Relaxed structures from a DFT study of F on O's site next to Sn on Zn's site in ZnO (P63mc)

They can include metastable forms, forms that only their symmetry keeps from distorting, and reference structures, such as a clean host or a free molecule. Many lattices were held, and may come from another functional. Learned potentials proposed many of the starting structures, and made any amorphous part.

A supercell with the defect (1 F, 69 O, 1 Sn and 69 Zn atoms, charge +1), relaxed in r2SCAN:
140
Lattice="0 11.2078 -5.2115 8.0885 -8.4059 -5.2115 -8.0885 -8.4059 -5.2115" pbc="T T T"
O 0.016 -3.738 -13.68
O -0.006 -9.368 -13.649
Zn -0.043 -7.528 -12.986
Zn -1.611 -4.675 -13.029
Zn 1.616 -4.673 -13.01
Zn -3.237 -1.881 -13.033
Zn 0.001 -1.854 -13.021
Zn 3.233 -1.856 -13.024
O -0.066 -12.947 -11.052
O -1.639 -10.226 -11.052
O -3.219 -7.459 -11.072
O -1.603 -4.671 -11.062
O 1.617 -4.673 -11.059
O -3.222 -1.878 -11.06
O 0.005 -1.871 -11.053
O 3.23 -1.87 -11.054
O 1.618 0.925 -11.051
O 1.617 -10.25 -11.049
O 0 -7.471 -11.031
O 3.235 -7.471 -11.031
O -4.866 0.871 -11.035
O -1.624 0.934 -11.047
O 4.86 0.935 -11.046
Sn -6.468 2.09 -10.475
Zn -0.148 -14.772 -10.4
Zn -1.684 -12.069 -10.406
Zn 1.617 -12.119 -10.437
Zn -0.002 -9.342 -10.411
Zn -1.612 -6.529 -10.417
Zn 1.618 -6.537 -10.417
Zn -3.22 -3.743 -10.43
Zn 0.003 -3.733 -10.417
Zn 3.231 -3.732 -10.419
Zn -4.846 -1.016 -10.4
Zn -1.612 -0.941 -10.426
Zn 1.618 -0.937 -10.41
Zn 4.847 -0.939 -10.425
Zn -3.215 1.869 -10.425
Zn 0.006 1.861 -10.425
Zn 3.228 1.861 -10.425
Zn 6.454 1.869 -10.424
O 1.617 -12.149 -8.457
O -4.805 -6.505 -8.507
O -3.219 -3.735 -8.458
O 6.456 -3.735 -8.458
O -1.613 -0.933 -8.452
O 4.848 -0.932 -8.451
O -3.253 1.864 -8.458
O 6.49 1.864 -8.456
O -4.871 4.668 -8.468
O -1.635 4.665 -8.467
O 1.618 4.669 -8.466
O 4.872 4.664 -8.466
O -1.626 -12.14 -8.433
O -3.242 -9.338 -8.436
O -0.001 -9.347 -8.437
O 3.235 -9.347 -8.437
O -1.609 -6.536 -8.442
O 1.618 -6.536 -8.443
O 4.844 -6.537 -8.441
O -6.471 -3.749 -8.45
O 0.004 -3.731 -8.445
O 3.231 -3.731 -8.446
O -4.848 -0.963 -8.438
O 1.617 -0.93 -8.433
O -6.471 1.789 -8.397
O 0 1.869 -8.446
O 3.236 1.868 -8.445
Zn -4.837 -10.295 -7.849
Zn -1.617 -10.273 -7.813
Zn 1.618 -10.283 -7.818
Zn 4.85 -10.271 -7.813
Zn -3.227 -7.465 -7.841
Zn 0.005 -7.477 -7.825
Zn 3.229 -7.477 -7.824
Zn -4.841 -4.651 -7.818
Zn -1.609 -4.667 -7.819
Zn 1.616 -4.669 -7.821
Zn 4.846 -4.666 -7.822
Zn -6.472 -1.887 -7.806
Zn -3.217 -1.88 -7.812
Zn -0.001 -1.867 -7.812
Zn 3.236 -1.867 -7.814
Zn 6.45 -1.88 -7.813
Zn -4.809 0.878 -7.776
Zn -1.619 0.933 -7.836
Zn 1.618 0.938 -7.816
Zn 4.858 0.934 -7.835
Zn -3.24 3.731 -7.821
Zn -0.004 3.747 -7.844
Zn 3.24 3.745 -7.847
Zn -1.62 6.526 -7.821
Zn 1.62 6.523 -7.819
F -6.474 -6.545 -6.234
O -3.259 -7.472 -5.855
O 6.493 -7.471 -5.855
O -1.634 0.946 -5.862
O -3.25 3.735 -5.852
O -0.009 3.761 -5.87
O 3.244 3.761 -5.871
O -0.002 -7.482 -5.845
O 3.237 -7.482 -5.845
O -1.608 -4.671 -5.841
O 1.617 -4.675 -5.845
O 4.843 -4.67 -5.841
O -4.789 -4.543 -5.841
O 0 -1.867 -5.83
O 3.235 -1.866 -5.83
O -3.215 -1.821 -5.84
O 1.617 0.944 -5.821
O -1.632 6.529 -5.848
O 1.618 6.517 -5.845
O 0.015 9.279 -5.821
Zn -0.03 1.898 -5.278
Zn 3.263 1.898 -5.277
Zn -1.606 -6.54 -5.23
Zn 1.617 -6.544 -5.23
Zn 4.84 -6.539 -5.23
Zn -4.709 -6.368 -5.188
Zn -3.171 -3.664 -5.194
Zn 0.009 -3.742 -5.217
Zn 3.226 -3.741 -5.217
Zn -4.85 -0.935 -5.2
Zn -1.602 -0.904 -5.21
Zn 1.616 -0.939 -5.233
Zn 4.839 -0.904 -5.21
Zn -3.24 1.877 -5.205
Zn 1.618 4.648 -5.213
Zn -1.634 4.663 -5.219
Zn -0.007 7.387 -5.191
O -0.047 1.901 -3.297
O -3.23 -3.734 -3.221
O 0.003 -3.744 -3.235
O 3.233 -3.744 -3.236
O -1.611 -0.933 -3.225
O 1.619 -0.918 -3.212
Zn 1.619 1.001 -2.896
Zn -0.012 -1.889 -2.637
Zn -1.624 0.94 -2.629
Zn -0.011 3.754 -2.603
